Orthorhombic CsCuCdS2 from first principles

This crystal was derived from CsCuCdSe2 (Cmme; itself a constructed crystal) by replacing Se by S.

How was it computed?
Structure relaxed by r2SCAN in our DFT code. Also run on that structure: the hybrid HSE06 (our DFT code). Relaxed separately: PBEsol (our DFT code) and the machine-learned potential PET-OMat-S.

Computing times, on virtual CPUs of a shared AMD EPYC server
Method | k-points | One run
r2SCAN (our DFT code) | 4×4×4 | 60 s on 1 CPU
PBEsol (our DFT code) | 4×4×4 | 27 s on 1 CPU
TPSS (VASP) | 4×4×4 | not given
PBE0 (VASP) | 3×3×2 | not given
HSE06 (our DFT code) | 3×3×2 | 76 s on 1 CPU
PET-OMat-S | n/a | under 1 s on 1 CPU
One run is the wall time to compute the 10-atom cell from scratch, at fixed geometry with those k-points, plus any analysis of its bands, orbitals and charges, which differs between methods.

The formation energy's elemental references include the S8 molecule.

What does the calculation predict?
Property | Method and value
Band gap (eV) | r2SCAN gives 2.42, HSE06 gives 3.17, PBEsol gives 2.04
Formation energy (eV/atom) | r2SCAN gives −0.900, PBEsol gives −0.735, PET-OMat-S gives −0.735
Volume per atom (Å³) | r2SCAN gives 27.31, PBEsol gives 25.99, PET-OMat-S gives 28.37
Mean static permittivity | r2SCAN gives 10.8
Bulk modulus (GPa) | PBEsol gives 23
Harmonic-mean electron mass (m_e) | r2SCAN gives 0.390, PBEsol gives 0.356
Harmonic-mean hole mass (m_e) | r2SCAN gives 1.49

In r2SCAN the gap is indirect; the valence edge is mainly Cu d and S p. AK13 in the program VASP disagrees on the harmonic-mean electron mass, giving 1.002 m_e.

What is known of its stability?
At 0 K, r2SCAN finds no imaginary vibration at the zone centre, though PBEsol finds a vibration that is very soft or unstable.

Where are the atoms?
data_CsCuCdS2
_symmetry_space_group_name_H-M 'Cmme'
_symmetry_Int_Tables_number 67
_cell_length_a 6.57
_cell_length_b 14.321
_cell_length_c 5.806
_cell_angle_alpha 90
_cell_angle_beta 90
_cell_angle_gamma 90
loop_
_atom_site_label
_atom_site_fract_x
_atom_site_fract_y
_atom_site_fract_z
Cu1 0 0 0
S1 0 0.1033 0.2669
Cd1 0.25 0 0.5
Cs1 0 0.75 0.2401